Relaxed structures from a DFT study of the reaction O-BCl2* + H2O → O-BCl(OH)* + HCl (co-reactant's ligand exchange; following O-H* + BCl3 → O-BCl2* + HCl; the grafted B is bonded to one O and one OH of the surface) on amorphous InGaZnO4 with 6.9 OH per nm²

They can include metastable forms and reference structures, such as a clean host or a free molecule. Learned potentials proposed many of the starting structures, and made any amorphous part.

A slab (BCl2Ga12H15In12O56Zn12), relaxed in r2SCAN+rVV10 with the first 49 atoms held:
110
Lattice="10.829 0 0 0.3179 10.7511 0 0 0 27.5" pbc="T T F"
H 6.159 1.301 6.038
H 9.985 6.903 6
O 6.706 1.677 6.732
H 1.832 8.44 6.737
O 10.09 6.826 6.95
O 8.868 9.608 7.05
H 6.772 5.285 7.134
O 2.513 8.651 7.381
H 3.297 10.146 7.561
Zn 3.717 7.121 7.902
Zn 6.086 3.032 8.03
O 6.423 4.947 7.963
O 2.601 5.678 8.016
In 7.698 0.346 8.124
Zn 0.766 6.134 8.088
Ga 9.493 8.29 8.071
O 3.888 10.652 8.162
O 5.386 7.717 8.442
O 4.489 2.702 9.114
O 0.259 7.92 9.051
O 1.716 3.176 9.243
Zn 1.709 9.127 9.236
Ga 4.83 9.322 9.173
O 7.258 2.042 9.269
In 2.622 1.39 9.402
H 9.552 5.044 9.396
O 10.501 5.272 9.447
O 8.415 7.617 9.45
O 6.345 10.305 9.376
In 3.377 4.463 9.578
In 6.727 6.307 9.645
O 9.246 10.39 9.787
O 0.994 0.127 9.881
O 3.435 8.628 10.243
In 5.629 1.426 10.6
O 8.09 4.944 10.619
O 4.987 5.459 10.582
Ga 10.218 0.599 10.681
O 9.913 2.411 10.734
Zn 8.079 2.971 10.749
In 10.23 7.105 10.838
In 7.68 9.351 10.783
In 0.573 3.853 10.89
O 3.678 0.929 11.12
O 2.184 5.177 11.183
Zn 4.381 7.154 11.381
O 6.286 7.765 11.385
O 6.467 2.804 11.964
Zn 2.419 8.978 11.968
O 0.563 8.487 11.921
O 6.588 0.074 11.977
O 1.541 2.341 12.093
O 10.382 5.522 12.2
Zn 5.673 4.571 12.302
O 9.982 0.321 12.535
Ga 8.67 4.944 12.476
O 8.76 8.311 12.494
Ga 2.907 1.187 12.864
O 3.344 7.338 12.922
Ga 7.093 7.528 13.05
Ga 10.273 9.323 13.12
O 8.859 3.269 13.244
O 7.159 5.714 13.193
In 2.331 5.451 13.264
O 3.086 10.092 13.316
In 10.744 2.215 13.396
In 6.588 1.319 13.575
O 4.252 4.602 13.657
O 4.464 1.638 13.859
Zn 4.176 8.632 14.169
O 6.097 8.394 14.296
O 1.639 1.31 14.43
O 1.01 4.09 14.461
Ga 4.718 3.225 14.754
O 1.311 6.655 14.768
O 6.582 2.997 14.938
O 10.763 9.598 14.912
O 7.505 0.055 14.997
Ga 8.41 3.397 15.148
Zn 1.911 10.268 15.132
O 9.125 5.115 15.308
H 1.888 7.285 15.251
O 9.868 2.184 15.382
Zn 9.287 0.375 15.594
Ga 0.224 5.366 15.654
O 2.934 8.7 15.715
Ga 6.997 9.295 15.653
In 1.443 2.551 16.04
O 8.396 8.198 16.144
O 3.587 3.12 16.255
Zn 10.49 8.414 16.424
Ga 8.583 6.416 16.547
H 3.422 8.839 16.538
H 3.637 3.877 16.849
O 5.654 9.57 16.842
O 1.11 0.676 16.951
O 10.39 6.595 16.958
O 0.956 4.269 17.103
O 8.084 3.149 17.219
H 5.614 10.477 17.156
O 9.642 0.425 17.585
H 7.75 4.004 17.604
O 7.34 5.604 17.591
H 8.892 2.884 17.676
B 0.242 0.386 17.961
H 0.598 4.37 17.989
H 6.876 6.178 18.205
H 9.061 0.116 18.287
Cl 0.781 9.144 18.371
Cl 0.47 1.335 19.549

A slab (BCl2Ga12H15In12O56Zn12), relaxed in r2SCAN+rVV10 with the first 49 atoms held:
110
Lattice="10.829 0 0 0.3179 10.7511 0 0 0 27.5" pbc="T T F"
H 6.159 1.301 6.038
H 9.985 6.903 6
O 6.706 1.677 6.732
H 1.832 8.44 6.737
O 10.09 6.826 6.95
O 8.868 9.608 7.05
H 6.772 5.285 7.134
O 2.513 8.651 7.381
H 3.297 10.146 7.561
Zn 3.717 7.121 7.902
Zn 6.086 3.032 8.03
O 6.423 4.947 7.963
O 2.601 5.678 8.016
In 7.698 0.346 8.124
Zn 0.766 6.134 8.088
Ga 9.493 8.29 8.071
O 3.888 10.652 8.162
O 5.386 7.717 8.442
O 4.489 2.702 9.114
O 0.259 7.92 9.051
O 1.716 3.176 9.243
Zn 1.709 9.127 9.236
Ga 4.83 9.322 9.173
O 7.258 2.042 9.269
In 2.622 1.39 9.402
H 9.552 5.044 9.396
O 10.501 5.272 9.447
O 8.415 7.617 9.45
O 6.345 10.305 9.376
In 3.377 4.463 9.578
In 6.727 6.307 9.645
O 9.246 10.39 9.787
O 0.994 0.127 9.881
O 3.435 8.628 10.243
In 5.629 1.426 10.6
O 8.09 4.944 10.619
O 4.987 5.459 10.582
Ga 10.218 0.599 10.681
O 9.913 2.411 10.734
Zn 8.079 2.971 10.749
In 10.23 7.105 10.838
In 7.68 9.351 10.783
In 0.573 3.853 10.89
O 3.678 0.929 11.12
O 2.184 5.177 11.183
Zn 4.381 7.154 11.381
O 6.286 7.765 11.385
O 6.467 2.804 11.964
Zn 2.419 8.978 11.968
O 0.561 8.487 11.923
O 6.591 0.074 11.976
O 1.54 2.338 12.085
O 10.385 5.528 12.201
Zn 5.677 4.574 12.293
O 9.977 0.321 12.533
Ga 8.669 4.959 12.465
O 8.756 8.315 12.493
Ga 2.902 1.18 12.861
O 3.343 7.338 12.921
Ga 7.088 7.536 13.057
Ga 10.271 9.324 13.122
O 8.856 3.284 13.225
O 7.162 5.72 13.2
In 2.327 5.455 13.266
O 3.081 10.091 13.317
In 10.748 2.211 13.391
In 6.582 1.298 13.583
O 4.259 4.609 13.65
O 4.465 1.636 13.851
Zn 4.165 8.634 14.177
O 6.09 8.417 14.29
O 1.646 1.314 14.425
O 1.012 4.093 14.461
Ga 4.705 3.224 14.735
O 1.323 6.646 14.78
O 10.75 9.597 14.914
O 7.49 0.066 15.043
O 6.578 2.963 14.983
Ga 8.431 3.396 15.112
Zn 1.899 10.276 15.153
H 1.884 7.295 15.259
O 9.857 2.18 15.352
O 9.133 5.089 15.357
Zn 9.296 0.364 15.625
Ga 0.242 5.363 15.677
O 2.925 8.705 15.722
Ga 6.993 9.282 15.67
In 1.446 2.546 16.043
O 8.387 8.163 16.118
O 3.602 3.128 16.255
Zn 10.454 8.431 16.444
H 3.417 8.844 16.543
Ga 8.596 6.4 16.582
H 3.615 3.914 16.812
O 5.624 9.515 16.836
O 1.091 0.672 16.929
H 7.092 2.679 17.014
O 10.404 6.604 16.964
O 0.985 4.263 17.115
O 7.953 3.061 17.246
H 5.706 10.306 17.374
O 9.574 0.535 17.619
H 7.724 3.968 17.604
O 7.381 5.564 17.642
B 0.184 0.457 17.948
H 9.198 1.396 17.861
H 0.543 4.269 17.97
H 7.017 6.095 18.354
Cl 0.638 9.245 18.378
Cl 0.504 1.467 19.479

A slab (BCl2Ga12H15In12O56Zn12), relaxed in r2SCAN+rVV10 with the first 49 atoms held:
110
Lattice="10.829 0 0 0.3179 10.7511 0 0 0 27.5" pbc="T T F"
H 6.159 1.301 6.038
H 9.985 6.903 6
O 6.706 1.677 6.732
H 1.832 8.44 6.737
O 10.09 6.826 6.95
O 8.868 9.608 7.05
H 6.772 5.285 7.134
O 2.513 8.651 7.381
H 3.297 10.146 7.561
Zn 3.717 7.121 7.902
Zn 6.086 3.032 8.03
O 6.423 4.947 7.963
O 2.601 5.678 8.016
In 7.698 0.346 8.124
Zn 0.766 6.134 8.088
Ga 9.493 8.29 8.071
O 3.888 10.652 8.162
O 5.386 7.717 8.442
O 4.489 2.702 9.114
O 0.259 7.92 9.051
O 1.716 3.176 9.243
Zn 1.709 9.127 9.236
Ga 4.83 9.322 9.173
O 7.258 2.042 9.269
In 2.622 1.39 9.402
H 9.552 5.044 9.396
O 10.501 5.272 9.447
O 8.415 7.617 9.45
O 6.345 10.305 9.376
In 3.377 4.463 9.578
In 6.727 6.307 9.645
O 9.246 10.39 9.787
O 0.994 0.127 9.881
O 3.435 8.628 10.243
In 5.629 1.426 10.6
O 8.09 4.944 10.619
O 4.987 5.459 10.582
Ga 10.218 0.599 10.681
O 9.913 2.411 10.734
Zn 8.079 2.971 10.749
In 10.23 7.105 10.838
In 7.68 9.351 10.783
In 0.573 3.853 10.89
O 3.678 0.929 11.12
O 2.184 5.177 11.183
Zn 4.381 7.154 11.381
O 6.286 7.765 11.385
O 6.467 2.804 11.964
Zn 2.419 8.978 11.968
O 0.556 8.498 11.922
O 6.576 0.064 11.974
O 1.538 2.341 12.106
O 10.401 5.546 12.203
Zn 5.657 4.558 12.303
Ga 8.677 5.001 12.433
O 9.977 0.325 12.538
O 8.747 8.315 12.503
Ga 2.9 1.188 12.865
O 3.332 7.329 12.917
O 8.886 3.305 13.128
Ga 7.078 7.536 13.06
Ga 10.265 9.327 13.128
O 7.159 5.718 13.194
In 2.319 5.442 13.273
O 3.072 10.095 13.325
In 10.749 2.207 13.428
In 6.541 1.27 13.591
O 4.251 4.594 13.675
O 4.457 1.652 13.853
Zn 4.149 8.616 14.168
O 6.069 8.407 14.302
O 1.611 1.305 14.451
O 1.023 4.062 14.477
Ga 4.726 3.236 14.79
O 1.27 6.622 14.767
Ga 8.381 3.434 14.943
O 10.725 9.597 14.929
O 7.446 0.005 15.018
O 6.603 2.942 14.984
Zn 1.866 10.264 15.139
H 1.837 7.272 15.234
O 9.711 2.184 15.346
O 9.112 5.07 15.316
Zn 9.225 0.369 15.615
Ga 0.201 5.323 15.684
O 2.893 8.686 15.685
Ga 7.006 9.224 15.681
In 1.588 2.584 16.056
O 8.389 8.135 16.167
O 3.671 3.091 16.309
Zn 10.452 8.373 16.437
Ga 8.538 6.333 16.599
H 3.257 8.707 16.577
H 3.986 2.323 16.873
O 1.192 0.693 16.985
O 10.349 6.549 16.968
O 5.742 9.5 16.981
O 0.861 4.197 17.11
H 4.538 0.161 17.393
O 7.229 5.479 17.458
O 9.717 0.356 17.571
O 3.998 0.919 17.717
H 3.083 0.6 17.755
H 6.023 9.156 17.833
B 0.294 0.37 17.966
H 0.46 4.239 17.982
H 6.666 6.02 18.015
H 9.113 0.352 18.319
Cl 0.902 9.059 18.283
Cl 0.502 1.187 19.602

A slab (BCl2Ga12H15In12O56Zn12), relaxed in r2SCAN+rVV10 with the first 49 atoms held:
110
Lattice="10.829 0 0 0.3179 10.7511 0 0 0 27.5" pbc="T T F"
H 6.159 1.301 6.038
H 9.985 6.903 6
O 6.706 1.677 6.732
H 1.832 8.44 6.737
O 10.09 6.826 6.95
O 8.868 9.608 7.05
H 6.772 5.285 7.134
O 2.513 8.651 7.381
H 3.297 10.146 7.561
Zn 3.717 7.121 7.902
Zn 6.086 3.032 8.03
O 6.423 4.947 7.963
O 2.601 5.678 8.016
In 7.698 0.346 8.124
Zn 0.766 6.134 8.088
Ga 9.493 8.29 8.071
O 3.888 10.652 8.162
O 5.386 7.717 8.442
O 4.489 2.702 9.114
O 0.259 7.92 9.051
O 1.716 3.176 9.243
Zn 1.709 9.127 9.236
Ga 4.83 9.322 9.173
O 7.258 2.042 9.269
In 2.622 1.39 9.402
H 9.552 5.044 9.396
O 10.501 5.272 9.447
O 8.415 7.617 9.45
O 6.345 10.305 9.376
In 3.377 4.463 9.578
In 6.727 6.307 9.645
O 9.246 10.39 9.787
O 0.994 0.127 9.881
O 3.435 8.628 10.243
In 5.629 1.426 10.6
O 8.09 4.944 10.619
O 4.987 5.459 10.582
Ga 10.218 0.599 10.681
O 9.913 2.411 10.734
Zn 8.079 2.971 10.749
In 10.23 7.105 10.838
In 7.68 9.351 10.783
In 0.573 3.853 10.89
O 3.678 0.929 11.12
O 2.184 5.177 11.183
Zn 4.381 7.154 11.381
O 6.286 7.765 11.385
O 6.467 2.804 11.964
Zn 2.419 8.978 11.968
O 0.56 8.493 11.918
O 6.556 0.057 11.987
O 1.55 2.353 12.101
O 10.396 5.548 12.208
Zn 5.633 4.533 12.28
Ga 8.673 4.988 12.43
O 9.969 0.315 12.531
O 8.75 8.302 12.489
Ga 2.921 1.214 12.887
O 3.326 7.326 12.916
Ga 7.089 7.515 13.049
O 8.904 3.304 13.142
Ga 10.263 9.317 13.118
O 7.161 5.696 13.209
In 2.303 5.428 13.268
O 3.119 10.1 13.308
In 10.753 2.19 13.402
In 6.471 1.265 13.611
O 4.218 4.57 13.606
O 4.432 1.738 13.92
Zn 4.157 8.624 14.161
O 6.062 8.285 14.336
O 1.597 1.269 14.423
O 0.974 4.039 14.485
O 1.312 6.582 14.813
Ga 4.754 3.352 14.892
Ga 8.404 3.383 14.95
O 10.731 9.569 14.909
O 6.633 2.899 15.015
O 7.743 10.728 15
Zn 1.876 10.232 15.138
H 5.188 5.793 15.331
H 1.881 7.24 15.274
O 9.746 2.144 15.358
O 9.091 5.011 15.427
Zn 9.208 0.33 15.587
Ga 0.221 5.296 15.716
O 2.904 8.657 15.69
Ga 6.975 9.205 15.683
O 5.151 5.131 16.035
In 1.456 2.491 16.061
O 8.405 8.133 16.121
O 3.547 2.989 16.315
Zn 10.476 8.373 16.43
H 3.361 8.763 16.535
H 5.941 5.295 16.631
Ga 8.571 6.361 16.609
O 1.082 0.605 16.922
H 3.596 3.734 16.927
O 5.641 9.416 16.894
O 10.373 6.546 16.983
O 0.932 4.184 17.146
H 5.586 10.306 17.253
O 9.637 0.245 17.553
O 7.171 5.725 17.576
B 0.229 0.283 17.939
H 0.48 4.199 17.995
H 6.815 6.389 18.176
H 9.038 0.135 18.297
Cl 0.868 9.039 18.329
Cl 0.431 1.208 19.529

A slab (BClGa12H14In12O56Zn12), relaxed in r2SCAN+rVV10 with the first 49 atoms held:
108
Lattice="10.829 0 0 0.3179 10.7511 0 0 0 27.5" pbc="T T F"
H 6.159 1.301 6.038
H 9.985 6.903 6
O 6.706 1.677 6.732
H 1.832 8.44 6.737
O 10.09 6.826 6.95
O 8.868 9.608 7.05
H 6.772 5.285 7.134
O 2.513 8.651 7.381
H 3.297 10.146 7.561
Zn 3.717 7.121 7.902
Zn 6.086 3.032 8.03
O 6.423 4.947 7.963
O 2.601 5.678 8.016
In 7.698 0.346 8.124
Zn 0.766 6.134 8.088
Ga 9.493 8.29 8.071
O 3.888 10.652 8.162
O 5.386 7.717 8.442
O 4.489 2.702 9.114
O 0.259 7.92 9.051
O 1.716 3.176 9.243
Zn 1.709 9.127 9.236
Ga 4.83 9.322 9.173
O 7.258 2.042 9.269
In 2.622 1.39 9.402
H 9.552 5.044 9.396
O 10.501 5.272 9.447
O 8.415 7.617 9.45
O 6.345 10.305 9.376
In 3.377 4.463 9.578
In 6.727 6.307 9.645
O 9.246 10.39 9.787
O 0.994 0.127 9.881
O 3.435 8.628 10.243
In 5.629 1.426 10.6
O 8.09 4.944 10.619
O 4.987 5.459 10.582
Ga 10.218 0.599 10.681
O 9.913 2.411 10.734
Zn 8.079 2.971 10.749
In 10.23 7.105 10.838
In 7.68 9.351 10.783
In 0.573 3.853 10.89
O 3.678 0.929 11.12
O 2.184 5.177 11.183
Zn 4.381 7.154 11.381
O 6.286 7.765 11.385
O 6.467 2.804 11.964
Zn 2.419 8.978 11.968
O 0.558 8.502 11.908
O 6.579 0.068 11.976
O 1.545 2.351 12.101
O 10.403 5.545 12.208
Zn 5.665 4.564 12.301
Ga 8.681 4.989 12.43
O 9.967 0.336 12.529
O 8.757 8.31 12.483
Ga 2.899 1.185 12.869
O 3.319 7.318 12.911
Ga 7.094 7.528 13.055
Ga 10.268 9.336 13.11
O 8.891 3.305 13.158
O 7.176 5.71 13.202
In 2.316 5.426 13.283
O 3.08 10.091 13.32
In 10.757 2.202 13.419
In 6.55 1.27 13.597
O 4.261 4.596 13.674
O 4.458 1.646 13.87
Zn 4.153 8.604 14.154
O 6.074 8.39 14.28
O 1.628 1.308 14.437
O 0.984 4.06 14.499
Ga 4.72 3.224 14.781
O 1.347 6.598 14.847
O 10.749 9.604 14.885
O 7.456 0.022 15.031
O 6.603 2.949 15.004
Ga 8.396 3.42 14.971
Zn 1.906 10.248 15.162
H 1.927 7.227 15.324
O 9.751 2.178 15.372
O 9.112 5.035 15.434
Zn 9.24 0.354 15.649
Ga 0.221 5.317 15.729
Ga 6.982 9.234 15.666
O 2.994 8.698 15.752
In 1.43 2.486 16.1
O 8.397 8.138 16.083
O 3.581 3.091 16.268
Zn 10.443 8.373 16.359
H 3.61 8.91 16.472
Ga 8.542 6.368 16.636
O 1.144 0.575 16.916
H 3.682 3.787 16.926
O 5.631 9.451 16.869
O 10.373 6.579 16.99
O 0.945 4.202 17.168
H 5.65 10.304 17.311
O 9.685 0.345 17.592
O 7.181 5.696 17.579
B 0.292 0.027 17.888
O 0.607 9.286 17.856
H 0.463 4.22 18.001
H 6.672 6.387 18.013
H 1.4 8.871 18.206
H 9.105 0.073 18.31
Cl 0.686 0.622 19.638

A slab (BClGa12H14In12O56Zn12), relaxed in r2SCAN+rVV10 with the first 49 atoms held:
108
Lattice="10.829 0 0 0.3179 10.7511 0 0 0 27.5" pbc="T T F"
H 6.159 1.301 6.038
H 9.985 6.903 6
O 6.706 1.677 6.732
H 1.832 8.44 6.737
O 10.09 6.826 6.95
O 8.868 9.608 7.05
H 6.772 5.285 7.134
O 2.513 8.651 7.381
H 3.297 10.146 7.561
Zn 3.717 7.121 7.902
Zn 6.086 3.032 8.03
O 6.423 4.947 7.963
O 2.601 5.678 8.016
In 7.698 0.346 8.124
Zn 0.766 6.134 8.088
Ga 9.493 8.29 8.071
O 3.888 10.652 8.162
O 5.386 7.717 8.442
O 4.489 2.702 9.114
O 0.259 7.92 9.051
O 1.716 3.176 9.243
Zn 1.709 9.127 9.236
Ga 4.83 9.322 9.173
O 7.258 2.042 9.269
In 2.622 1.39 9.402
H 9.552 5.044 9.396
O 10.501 5.272 9.447
O 8.415 7.617 9.45
O 6.345 10.305 9.376
In 3.377 4.463 9.578
In 6.727 6.307 9.645
O 9.246 10.39 9.787
O 0.994 0.127 9.881
O 3.435 8.628 10.243
In 5.629 1.426 10.6
O 8.09 4.944 10.619
O 4.987 5.459 10.582
Ga 10.218 0.599 10.681
O 9.913 2.411 10.734
Zn 8.079 2.971 10.749
In 10.23 7.105 10.838
In 7.68 9.351 10.783
In 0.573 3.853 10.89
O 3.678 0.929 11.12
O 2.184 5.177 11.183
Zn 4.381 7.154 11.381
O 6.286 7.765 11.385
O 6.467 2.804 11.964
Zn 2.419 8.978 11.968
O 0.561 8.498 11.905
O 6.577 0.068 11.973
O 1.546 2.355 12.096
O 10.402 5.542 12.208
Zn 5.666 4.565 12.3
Ga 8.681 4.985 12.433
O 9.975 0.333 12.533
O 8.76 8.309 12.481
Ga 2.899 1.192 12.865
O 3.318 7.318 12.912
Ga 7.096 7.528 13.055
Ga 10.276 9.329 13.113
O 8.89 3.296 13.162
O 7.175 5.709 13.2
In 2.317 5.421 13.284
O 3.077 10.094 13.321
In 10.758 2.21 13.421
In 6.548 1.273 13.593
O 4.263 4.597 13.673
O 4.457 1.649 13.87
Zn 4.151 8.596 14.152
O 6.076 8.393 14.278
O 1.628 1.323 14.427
O 0.976 4.064 14.497
Ga 4.721 3.227 14.783
O 1.375 6.59 14.864
O 10.77 9.583 14.885
O 7.465 0.027 15.016
O 6.602 2.948 15.007
Ga 8.394 3.419 14.976
Zn 1.924 10.25 15.132
O 9.748 2.18 15.398
O 9.111 5.039 15.413
H 1.947 7.21 15.352
Zn 9.264 0.342 15.6
Ga 0.217 5.328 15.732
Ga 6.986 9.244 15.66
O 3.063 8.75 15.801
In 1.434 2.492 16.099
O 8.39 8.142 16.077
O 3.582 3.099 16.268
Zn 10.421 8.411 16.438
H 3.763 9.022 16.427
Ga 8.53 6.369 16.615
O 5.62 9.495 16.844
O 1.181 0.573 16.896
H 3.678 3.801 16.921
O 10.353 6.583 16.986
O 0.941 4.207 17.164
H 5.677 10.327 17.321
O 9.701 0.011 17.519
O 7.165 5.667 17.531
H 1.793 8.972 17.619
O 0.874 9.216 17.791
B 0.678 10.684 17.839
H 0.473 4.231 18.005
H 6.668 6.336 18.01
H 9.203 0.41 18.237
Cl 0.553 0.652 19.574

A slab (BClGa12H14In12O56Zn12), relaxed in r2SCAN+rVV10 with the first 49 atoms held:
108
Lattice="10.829 0 0 0.3179 10.7511 0 0 0 27.5" pbc="T T F"
H 6.159 1.301 6.038
H 9.985 6.903 6
O 6.706 1.677 6.732
H 1.832 8.44 6.737
O 10.09 6.826 6.95
O 8.868 9.608 7.05
H 6.772 5.285 7.134
O 2.513 8.651 7.381
H 3.297 10.146 7.561
Zn 3.717 7.121 7.902
Zn 6.086 3.032 8.03
O 6.423 4.947 7.963
O 2.601 5.678 8.016
In 7.698 0.346 8.124
Zn 0.766 6.134 8.088
Ga 9.493 8.29 8.071
O 3.888 10.652 8.162
O 5.386 7.717 8.442
O 4.489 2.702 9.114
O 0.259 7.92 9.051
O 1.716 3.176 9.243
Zn 1.709 9.127 9.236
Ga 4.83 9.322 9.173
O 7.258 2.042 9.269
In 2.622 1.39 9.402
H 9.552 5.044 9.396
O 10.501 5.272 9.447
O 8.415 7.617 9.45
O 6.345 10.305 9.376
In 3.377 4.463 9.578
In 6.727 6.307 9.645
O 9.246 10.39 9.787
O 0.994 0.127 9.881
O 3.435 8.628 10.243
In 5.629 1.426 10.6
O 8.09 4.944 10.619
O 4.987 5.459 10.582
Ga 10.218 0.599 10.681
O 9.913 2.411 10.734
Zn 8.079 2.971 10.749
In 10.23 7.105 10.838
In 7.68 9.351 10.783
In 0.573 3.853 10.89
O 3.678 0.929 11.12
O 2.184 5.177 11.183
Zn 4.381 7.154 11.381
O 6.286 7.765 11.385
O 6.467 2.804 11.964
Zn 2.419 8.978 11.968
O 0.56 8.513 11.876
O 6.592 0.076 11.976
O 1.549 2.352 12.1
O 10.394 5.54 12.207
Zn 5.659 4.564 12.308
Ga 8.676 4.975 12.436
O 9.964 0.352 12.528
O 8.759 8.309 12.47
Ga 2.902 1.192 12.871
O 3.309 7.314 12.906
Ga 7.095 7.53 13.059
Ga 10.268 9.344 13.069
O 8.895 3.303 13.206
O 7.179 5.711 13.213
In 2.307 5.416 13.286
O 3.073 10.097 13.323
In 10.768 2.218 13.432
In 6.563 1.279 13.598
O 4.256 4.586 13.68
O 4.466 1.639 13.872
O 6.05 8.428 14.238
Zn 4.133 8.592 14.162
O 1.63 1.331 14.448
O 0.954 4.059 14.497
Ga 4.708 3.214 14.794
O 1.33 6.592 14.828
O 10.784 9.598 14.824
O 7.478 0.029 15.038
O 6.602 2.945 15.019
Ga 8.402 3.397 15.022
Zn 1.921 10.256 15.132
H 1.893 7.25 15.295
O 9.76 2.145 15.43
O 9.121 4.995 15.529
Zn 9.277 0.327 15.637
Ga 6.966 9.241 15.632
Ga 0.226 5.339 15.748
O 2.919 8.646 15.715
O 8.349 8.072 15.928
In 1.386 2.488 16.135
Zn 10.355 8.393 16.244
O 3.563 3.089 16.273
H 3.415 8.78 16.533
Ga 8.528 6.37 16.653
O 1.209 0.533 16.906
H 3.646 3.809 16.909
O 5.683 9.442 16.898
O 10.367 6.669 16.975
O 0.98 4.252 17.165
H 5.666 10.327 17.272
O 10.217 10.219 17.399
O 7.187 5.766 17.661
B 0.399 0.111 17.962
H 0.457 4.161 17.972
H 6.667 6.484 18.035
H 9.602 10.136 18.139
Cl 10.558 1.749 18.884
O 1.18 9.906 18.873
H 1.986 10.184 19.311

A slab (BClGa12H14In12O56Zn12), relaxed in r2SCAN+rVV10 with the first 49 atoms held:
108
Lattice="10.829 0 0 0.3179 10.7511 0 0 0 27.5" pbc="T T F"
H 6.159 1.301 6.038
H 9.985 6.903 6
O 6.706 1.677 6.732
H 1.832 8.44 6.737
O 10.09 6.826 6.95
O 8.868 9.608 7.05
H 6.772 5.285 7.134
O 2.513 8.651 7.381
H 3.297 10.146 7.561
Zn 3.717 7.121 7.902
Zn 6.086 3.032 8.03
O 6.423 4.947 7.963
O 2.601 5.678 8.016
In 7.698 0.346 8.124
Zn 0.766 6.134 8.088
Ga 9.493 8.29 8.071
O 3.888 10.652 8.162
O 5.386 7.717 8.442
O 4.489 2.702 9.114
O 0.259 7.92 9.051
O 1.716 3.176 9.243
Zn 1.709 9.127 9.236
Ga 4.83 9.322 9.173
O 7.258 2.042 9.269
In 2.622 1.39 9.402
H 9.552 5.044 9.396
O 10.501 5.272 9.447
O 8.415 7.617 9.45
O 6.345 10.305 9.376
In 3.377 4.463 9.578
In 6.727 6.307 9.645
O 9.246 10.39 9.787
O 0.994 0.127 9.881
O 3.435 8.628 10.243
In 5.629 1.426 10.6
O 8.09 4.944 10.619
O 4.987 5.459 10.582
Ga 10.218 0.599 10.681
O 9.913 2.411 10.734
Zn 8.079 2.971 10.749
In 10.23 7.105 10.838
In 7.68 9.351 10.783
In 0.573 3.853 10.89
O 3.678 0.929 11.12
O 2.184 5.177 11.183
Zn 4.381 7.154 11.381
O 6.286 7.765 11.385
O 6.467 2.804 11.964
Zn 2.419 8.978 11.968
O 0.561 8.498 11.906
O 6.577 0.068 11.973
O 1.546 2.354 12.097
O 10.402 5.543 12.208
Zn 5.666 4.565 12.301
Ga 8.682 4.986 12.433
O 9.975 0.333 12.533
O 8.759 8.309 12.481
Ga 2.898 1.191 12.866
O 3.318 7.318 12.911
Ga 7.096 7.528 13.055
Ga 10.275 9.329 13.113
O 8.889 3.297 13.161
O 7.175 5.709 13.2
In 2.318 5.422 13.284
O 3.077 10.094 13.32
In 10.759 2.21 13.422
In 6.546 1.272 13.593
O 4.263 4.597 13.674
O 4.455 1.648 13.871
Zn 4.151 8.598 14.15
O 6.075 8.392 14.278
O 1.626 1.32 14.431
O 0.976 4.063 14.495
Ga 4.72 3.227 14.783
O 1.372 6.591 14.86
O 10.765 9.585 14.887
O 7.459 0.025 15.017
O 6.601 2.948 15.007
Ga 8.393 3.421 14.975
Zn 1.92 10.249 15.138
H 1.944 7.215 15.346
O 9.748 2.182 15.395
O 9.112 5.041 15.412
Zn 9.257 0.346 15.599
Ga 0.218 5.328 15.729
Ga 6.983 9.242 15.661
O 3.053 8.742 15.793
In 1.432 2.489 16.103
O 8.388 8.141 16.081
O 3.581 3.097 16.268
Zn 10.417 8.411 16.436
H 3.745 9.009 16.428
Ga 8.532 6.368 16.617
O 5.615 9.488 16.843
O 1.172 0.57 16.902
H 3.673 3.804 16.917
O 10.355 6.583 16.985
O 0.944 4.21 17.16
H 5.672 10.315 17.329
O 9.69 0.037 17.518
O 7.172 5.659 17.535
H 1.759 8.961 17.702
O 0.838 9.224 17.814
B 0.66 10.696 17.846
H 0.489 4.248 18.007
H 6.673 6.323 18.018
H 9.179 0.399 18.247
Cl 0.539 0.67 19.58
